Relaxed structures: Pm-3m VTc(100) on Pm-3m Ca3SnO(100)

10 cells of VTc(100) on 4 of Ca3SnO(100), with [03-1] along [001]; the film is strained by +1.3% and +1.3% in the plane and −0.4% along its normal. The learned potential PET-MAD placed the film on the substrate, for up to three pairs of terminations. DFT then relaxed up to 6 Å on each side of the interface, with the rest of the substrate held and the rest of the film rigid, and the same atoms of each slab alone.

The interface (60 Ca, 20 O, 20 Sn, 40 Tc and 40 V atoms), relaxed in r2SCAN+rVV10:
180
Lattice="0 9.6175 0 -9.6175 0 0 0 0 50.4" pbc="T T F"
O -2.347 2.407 7.171
Ca -0.239 2.405 7.221
Ca -2.869 4.805 7.185
O -2.347 7.216 7.171
Ca -0.239 7.213 7.221
Ca -2.869 9.614 7.185
Sn -0.009 0.001 9.299
Sn -0.009 4.81 9.299
Ca -6.953 2.404 9.403
Ca -6.953 7.213 9.403
Ca -2.686 2.403 9.456
Ca -2.686 7.212 9.456
Sn -4.825 0 9.634
Sn -4.825 4.809 9.634
Ca -0.005 2.406 11.736
Ca -0.005 7.215 11.736
Ca -7.229 0.001 11.823
O -7.233 2.403 11.81
Ca -7.229 4.81 11.823
O -7.233 7.212 11.81
Ca -2.39 0.001 11.862
O -2.388 2.403 11.888
Ca -2.39 4.809 11.862
O -2.388 7.212 11.888
Ca -4.811 2.406 11.95
Ca -4.811 7.214 11.95
Sn -4.809 0 14.248
Sn 0 0 14.248
Ca -7.213 2.404 14.248
Ca -2.404 2.404 14.248
Sn -4.809 4.809 14.248
Sn 0 4.809 14.248
Ca -7.213 7.213 14.248
Ca -2.404 7.213 14.248
Ca -7.213 0 16.652
Ca -2.404 0 16.652
O -7.213 2.404 16.652
Ca -4.809 2.404 16.652
O -2.404 2.404 16.652
Ca 0 2.404 16.652
Ca -7.213 4.809 16.652
Ca -2.404 4.809 16.652
O -7.213 7.213 16.652
Ca -4.809 7.213 16.652
O -2.404 7.213 16.652
Ca 0 7.213 16.652
Sn -4.809 0 19.056
Sn 0 0 19.056
Ca -7.213 2.404 19.056
Ca -2.404 2.404 19.056
Sn -4.809 4.809 19.056
Sn 0 4.809 19.056
Ca -7.213 7.213 19.056
Ca -2.404 7.213 19.056
Ca -7.213 0 21.461
Ca -2.404 0 21.461
O -7.213 2.404 21.461
Ca -4.809 2.404 21.461
O -2.404 2.404 21.461
Ca 0 2.404 21.461
Ca -7.213 4.809 21.461
Ca -2.404 4.809 21.461
O -7.213 7.213 21.461
Ca -4.809 7.213 21.461
O -2.404 7.213 21.461
Ca 0 7.213 21.461
Sn -4.809 0 23.865
Sn 0 0 23.865
Ca -7.213 2.404 23.865
Ca -2.404 2.404 23.865
Sn -4.809 4.809 23.865
Sn 0 4.809 23.865
Ca -7.213 7.213 23.865
Ca -2.404 7.213 23.865
Ca -2.422 0.026 26.174
O -7.212 2.413 26.231
O -2.422 2.446 26.159
Ca -0.064 2.45 26.213
Ca -9.612 7.174 26.2
O -7.208 7.204 26.237
O -2.397 7.162 26.247
Ca -7.179 9.596 26.168
Ca -4.798 7.17 26.333
Ca -4.771 2.427 26.358
Ca -7.204 4.827 26.363
Ca -2.415 4.785 26.362
Sn -0.086 0.014 28.19
Sn -4.652 9.553 28.371
Ca -7.419 2.202 28.586
Sn -0.008 4.823 28.647
Ca -2.171 7.303 28.723
Sn -4.822 4.787 28.891
Ca -7.387 7.499 28.87
Ca -2.3 2.317 29.156
O -7.534 2.04 30.897
Ca -7.338 4.262 30.886
Ca -4.905 7.391 30.923
Ca -8.83 0.157 31.03
Ca -5.581 0.985 31.033
O -6.865 8.546 30.966
Tc -6.793 8.585 33.045
Tc -1.341 1.105 33.063
Tc -7.722 2.018 33.054
Tc -4.687 3.038 33.099
Tc -1.749 3.692 33.056
Tc -9.058 4.955 33.097
Tc -0.104 7.616 33.148
Tc -3.664 9.476 33.088
Tc -5.841 5.667 33.161
Tc -2.908 6.57 33.164
V -5.856 0.945 34.322
V -8.698 9.602 34.342
V -0.024 2.841 34.436
V -6.809 3.817 34.377
V -3.894 4.8 34.441
V -7.727 6.738 34.409
V -4.876 7.69 34.37
V -1.954 8.604 34.432
V -3.009 1.927 34.484
V -1.058 5.771 34.514
Tc -1.018 0.936 35.958
Tc -7.745 1.892 35.971
Tc -4.897 2.865 35.978
Tc -1.986 3.819 35.979
Tc -8.711 4.791 35.972
Tc -5.846 5.766 35.99
Tc -2.96 6.722 36.007
Tc -0.048 7.694 35.993
Tc -6.795 8.646 35.968
Tc -3.935 9.599 35.968
V -5.83 0.948 37.382
V -2.954 1.899 37.421
V -0.056 2.866 37.411
V -6.803 3.829 37.391
V -3.92 4.785 37.413
V -1.028 5.759 37.432
V -7.759 6.723 37.404
V -4.878 7.674 37.395
V -1.99 8.643 37.407
V -8.714 9.61 37.387
Tc -1.028 0.946 38.941
Tc -7.76 1.907 38.941
Tc -4.875 2.869 38.941
Tc -1.99 3.831 38.941
Tc -8.722 4.793 38.941
Tc -5.837 5.754 38.941
Tc -2.952 6.716 38.941
Tc -0.067 7.678 38.941
Tc -6.799 8.64 38.941
Tc -3.913 9.601 38.941
V -5.838 0.948 40.366
V -2.952 1.91 40.366
V -0.067 2.871 40.366
V -6.799 3.833 40.366
V -3.914 4.795 40.366
V -1.029 5.757 40.366
V -7.761 6.718 40.366
V -4.876 7.68 40.366
V -1.991 8.642 40.366
V -8.723 9.604 40.366
Tc -1.03 0.948 41.963
Tc -7.762 1.91 41.963
Tc -4.877 2.872 41.963
Tc -1.991 3.833 41.963
Tc -8.724 4.795 41.963
Tc -5.838 5.757 41.963
Tc -2.953 6.719 41.963
Tc -0.068 7.68 41.963
Tc -6.8 8.642 41.963
Tc -3.915 9.604 41.963
V -5.833 0.946 43.208
V -2.948 1.907 43.208
V -0.063 2.869 43.208
V -6.795 3.831 43.208
V -3.91 4.793 43.208
V -1.024 5.754 43.208
V -7.757 6.716 43.208
V -4.871 7.678 43.208
V -1.986 8.639 43.208
V -8.718 9.601 43.208

The strained slab of Pm-3m VTc(100) alone (40 Tc and 40 V atoms), relaxed in r2SCAN+rVV10:
80
Lattice="0 9.6175 0 -9.6175 0 0 0 0 24" pbc="T T F"
Tc -1.09 0.91 6.976
Tc -7.816 1.868 6.976
Tc -4.921 2.835 6.976
Tc -2.026 3.8 6.976
Tc -8.752 4.765 6.976
Tc -5.875 5.724 6.975
Tc -2.996 6.678 6.975
Tc -0.116 7.645 6.976
Tc -6.85 8.605 6.975
Tc -3.968 9.557 6.975
V -5.882 0.912 8.223
V -2.997 1.873 8.223
V -0.112 2.834 8.223
V -6.844 3.796 8.223
V -3.958 4.757 8.223
V -1.073 5.719 8.223
V -7.805 6.683 8.224
V -4.92 7.644 8.225
V -2.034 8.605 8.224
V -8.767 9.567 8.224
Tc -1.073 0.911 9.821
Tc -7.806 1.872 9.821
Tc -4.92 2.834 9.821
Tc -2.034 3.795 9.82
Tc -8.766 4.758 9.82
Tc -5.881 5.719 9.821
Tc -2.996 6.681 9.821
Tc -0.111 7.643 9.821
Tc -6.844 8.605 9.821
Tc -3.959 9.566 9.821
V -5.881 0.91 11.224
V -2.996 1.871 11.224
V -0.11 2.834 11.224
V -6.842 3.796 11.224
V -3.957 4.757 11.224
V -1.071 5.719 11.224
V -7.804 6.681 11.224
V -4.919 7.642 11.225
V -2.033 8.604 11.224
V -8.766 9.566 11.224
Tc -1.073 0.909 12.778
Tc -7.805 1.871 12.778
Tc -4.92 2.833 12.778
Tc -2.034 3.795 12.778
Tc -8.767 4.756 12.778
Tc -5.881 5.718 12.778
Tc -2.996 6.68 12.778
Tc -0.111 7.642 12.778
Tc -6.843 8.603 12.778
Tc -3.958 9.565 12.778
V -5.882 0.911 14.203
V -2.997 1.873 14.203
V -0.112 2.835 14.203
V -6.844 3.797 14.203
V -3.959 4.758 14.203
V -1.073 5.72 14.203
V -7.806 6.682 14.203
V -4.92 7.644 14.203
V -2.035 8.605 14.203
V -8.767 9.567 14.203
Tc -1.074 0.912 15.799
Tc -7.806 1.873 15.799
Tc -4.921 2.835 15.799
Tc -2.036 3.797 15.799
Tc -8.768 4.759 15.799
Tc -5.883 5.721 15.799
Tc -2.998 6.682 15.799
Tc -0.112 7.644 15.799
Tc -6.845 8.606 15.799
Tc -3.959 9.568 15.799
V -5.878 0.909 17.045
V -2.992 1.871 17.045
V -0.107 2.833 17.045
V -6.839 3.794 17.045
V -3.954 4.756 17.045
V -1.069 5.718 17.045
V -7.801 6.68 17.045
V -4.916 7.641 17.045
V -2.03 8.603 17.045
V -8.763 9.565 17.045

The interface (60 Ca, 20 O, 20 Sn, 40 Tc and 40 V atoms), relaxed in r2SCAN+rVV10:
180
Lattice="0 9.6175 0 -9.6175 0 0 0 0 50.4" pbc="T T F"
O -2.347 2.407 7.283
Ca -0.239 2.405 7.333
Ca -2.869 4.805 7.297
O -2.347 7.216 7.283
Ca -0.239 7.213 7.333
Ca -2.869 9.614 7.297
Sn -0.009 0.001 9.411
Sn -0.009 4.81 9.411
Ca -6.953 2.404 9.515
Ca -6.953 7.213 9.515
Ca -2.686 2.403 9.568
Ca -2.686 7.212 9.568
Sn -4.825 0 9.746
Sn -4.825 4.809 9.746
Ca -0.005 2.406 11.848
Ca -0.005 7.215 11.848
Ca -7.229 0.001 11.935
O -7.233 2.403 11.922
Ca -7.229 4.81 11.935
O -7.233 7.212 11.922
Ca -2.39 0.001 11.974
O -2.388 2.403 12
Ca -2.39 4.809 11.974
O -2.388 7.212 12
Ca -4.811 2.406 12.062
Ca -4.811 7.214 12.062
Sn -4.809 0 14.36
Sn 0 0 14.36
Ca -7.213 2.404 14.36
Ca -2.404 2.404 14.36
Sn -4.809 4.809 14.36
Sn 0 4.809 14.36
Ca -7.213 7.213 14.36
Ca -2.404 7.213 14.36
Ca -7.213 0 16.764
Ca -2.404 0 16.764
O -7.213 2.404 16.764
Ca -4.809 2.404 16.764
O -2.404 2.404 16.764
Ca 0 2.404 16.764
Ca -7.213 4.809 16.764
Ca -2.404 4.809 16.764
O -7.213 7.213 16.764
Ca -4.809 7.213 16.764
O -2.404 7.213 16.764
Ca 0 7.213 16.764
Sn -4.809 0 19.168
Sn 0 0 19.168
Ca -7.213 2.404 19.168
Ca -2.404 2.404 19.168
Sn -4.809 4.809 19.168
Sn 0 4.809 19.168
Ca -7.213 7.213 19.168
Ca -2.404 7.213 19.168
Ca -7.213 0 21.573
Ca -2.404 0 21.573
O -7.213 2.404 21.573
Ca -4.809 2.404 21.573
O -2.404 2.404 21.573
Ca 0 2.404 21.573
Ca -7.213 4.809 21.573
Ca -2.404 4.809 21.573
O -7.213 7.213 21.573
Ca -4.809 7.213 21.573
O -2.404 7.213 21.573
Ca 0 7.213 21.573
Sn -4.809 0 23.977
Sn 0 0 23.977
Ca -7.213 2.404 23.977
Ca -2.404 2.404 23.977
Sn -4.809 4.809 23.977
Sn 0 4.809 23.977
Ca -7.213 7.213 23.977
Ca -2.404 7.213 23.977
O -2.421 2.399 26.205
O -7.19 2.39 26.343
Ca -0.081 2.4 26.328
Ca -7.189 4.807 26.289
O -7.229 7.22 26.324
Ca -0.047 7.212 26.262
Ca -7.195 9.611 26.315
Ca -4.776 7.224 26.449
O -2.397 7.211 26.421
Ca -2.417 0.061 26.502
Ca -4.728 2.391 26.48
Ca -2.448 4.742 26.477
Sn -9.611 4.804 28.534
Sn -9.573 9.608 28.568
Ca -7.303 2.412 28.657
Sn -4.924 4.874 28.697
Ca -7.495 7.177 28.693
Ca -2.17 7.204 28.917
Sn -4.782 9.534 28.859
Ca -1.384 2.39 29.879
Ca -4.625 2.541 30.685
Ca -7.378 0.05 30.806
Ca -7.737 4.65 30.925
Ca -5.122 7.061 30.892
O -6.811 2.295 31.142
O -7.391 7.311 31.081
V -7.736 7.536 32.902
V -2.077 0.022 33.04
V -9.112 1.313 33.006
V -6.313 2.074 32.981
V -2.824 3.05 33.121
V -0.383 3.929 33.06
V -3.908 5.552 33.103
V -1.144 6.89 33.079
V -4.915 9.092 33.051
V -6.655 4.951 33.321
Tc -6.934 0.099 34.292
Tc -3.048 7.808 34.347
Tc -0.179 8.756 34.316
Tc -4.038 1.092 34.384
Tc -7.923 2.986 34.442
Tc -8.817 5.883 34.384
Tc -5.896 6.871 34.388
Tc -1.152 2.03 34.469
Tc -4.953 3.888 34.463
Tc -2.075 4.922 34.476
V -7.879 7.798 35.937
V -4.995 8.782 35.948
V -2.113 0.082 35.967
V -8.832 1.055 35.954
V -5.973 2.012 35.977
V -3.072 2.99 36.021
V -0.179 3.978 36.009
V -6.918 4.928 36.021
V -4.015 5.901 35.991
V -1.125 6.866 35.96
Tc -6.917 0.107 37.357
Tc -4.038 1.065 37.382
Tc -1.139 2.029 37.4
Tc -7.881 2.984 37.397
Tc -4.991 3.959 37.4
Tc -2.106 4.924 37.407
Tc -8.835 5.896 37.387
Tc -5.955 6.851 37.374
Tc -3.071 7.814 37.375
Tc -0.177 8.761 37.363
V -2.106 0.114 38.933
V -8.838 1.076 38.933
V -5.953 2.038 38.933
V -3.068 2.999 38.933
V -0.182 3.961 38.933
V -6.915 4.923 38.933
V -4.029 5.885 38.933
V -1.144 6.846 38.933
V -7.877 7.808 38.933
V -4.991 8.77 38.933
Tc -6.911 0.117 40.367
Tc -4.026 1.079 40.367
Tc -1.141 2.041 40.367
Tc -7.873 3.003 40.367
Tc -4.988 3.964 40.367
Tc -2.103 4.926 40.367
Tc -8.835 5.888 40.367
Tc -5.95 6.85 40.367
Tc -3.064 7.811 40.367
Tc -0.179 8.773 40.367
V -2.105 0.117 41.969
V -8.838 1.079 41.969
V -5.952 2.04 41.969
V -3.067 3.002 41.969
V -0.182 3.964 41.969
V -6.914 4.926 41.969
V -4.029 5.887 41.969
V -1.144 6.849 41.969
V -7.876 7.811 41.969
V -4.991 8.773 41.969
Tc -6.909 0.122 43.232
Tc -4.024 1.084 43.232
Tc -1.138 2.046 43.232
Tc -7.871 3.007 43.232
Tc -4.985 3.969 43.232
Tc -2.1 4.931 43.232
Tc -8.832 5.893 43.232
Tc -5.947 6.854 43.232
Tc -3.062 7.816 43.232
Tc -0.177 8.778 43.232

The strained slab of Pm-3m VTc(100) alone (40 Tc and 40 V atoms), relaxed in r2SCAN+rVV10:
80
Lattice="0 9.6175 0 -9.6175 0 0 0 0 24" pbc="T T F"
V -8.834 1.143 6.905
V -6.033 1.863 6.906
V -3.063 3.065 6.906
V -0.262 3.787 6.906
V -6.91 4.988 6.905
V -4.111 5.709 6.905
V -1.141 6.91 6.906
V -7.953 7.631 6.905
V -4.989 8.838 6.905
V -2.183 9.555 6.906
Tc -6.944 0.059 8.216
Tc -4.065 1.017 8.215
Tc -1.174 1.983 8.216
Tc -7.911 2.94 8.215
Tc -5.021 3.906 8.216
Tc -2.141 4.864 8.215
Tc -8.868 5.829 8.216
Tc -5.988 6.787 8.215
Tc -3.097 7.753 8.216
Tc -0.218 8.711 8.214
V -2.143 0.056 9.793
V -8.869 1.022 9.793
V -5.99 1.979 9.794
V -3.098 2.946 9.793
V -0.219 3.902 9.794
V -6.945 4.869 9.794
V -4.066 5.826 9.793
V -1.175 6.793 9.794
V -7.914 7.75 9.793
V -5.022 8.716 9.793
Tc -6.948 0.06 11.204
Tc -4.065 1.018 11.204
Tc -1.178 1.983 11.204
Tc -7.912 2.942 11.204
Tc -5.024 3.907 11.205
Tc -2.141 4.865 11.204
Tc -8.872 5.83 11.204
Tc -5.988 6.789 11.204
Tc -3.101 7.754 11.204
Tc -0.218 8.712 11.204
V -2.141 0.058 12.749
V -8.873 1.02 12.749
V -5.988 1.981 12.749
V -3.103 2.943 12.749
V -0.217 3.905 12.749
V -6.95 4.866 12.749
V -4.064 5.828 12.749
V -1.179 6.79 12.749
V -7.911 7.752 12.749
V -5.026 8.713 12.749
Tc -6.946 0.061 14.183
Tc -4.061 1.023 14.183
Tc -1.176 1.985 14.183
Tc -7.908 2.946 14.183
Tc -5.023 3.908 14.183
Tc -2.138 4.87 14.183
Tc -8.87 5.832 14.183
Tc -5.985 6.793 14.183
Tc -3.099 7.755 14.183
Tc -0.214 8.717 14.183
V -2.14 0.061 15.785
V -8.873 1.022 15.785
V -5.987 1.984 15.785
V -3.102 2.946 15.785
V -0.217 3.908 15.785
V -6.949 4.869 15.785
V -4.064 5.831 15.785
V -1.179 6.793 15.785
V -7.911 7.755 15.785
V -5.026 8.716 15.785
Tc -6.944 0.066 17.048
Tc -4.059 1.028 17.048
Tc -1.173 1.989 17.048
Tc -7.906 2.951 17.048
Tc -5.02 3.913 17.048
Tc -2.135 4.874 17.048
Tc -8.867 5.836 17.048
Tc -5.982 6.798 17.048
Tc -3.097 7.76 17.048
Tc -0.212 8.722 17.048
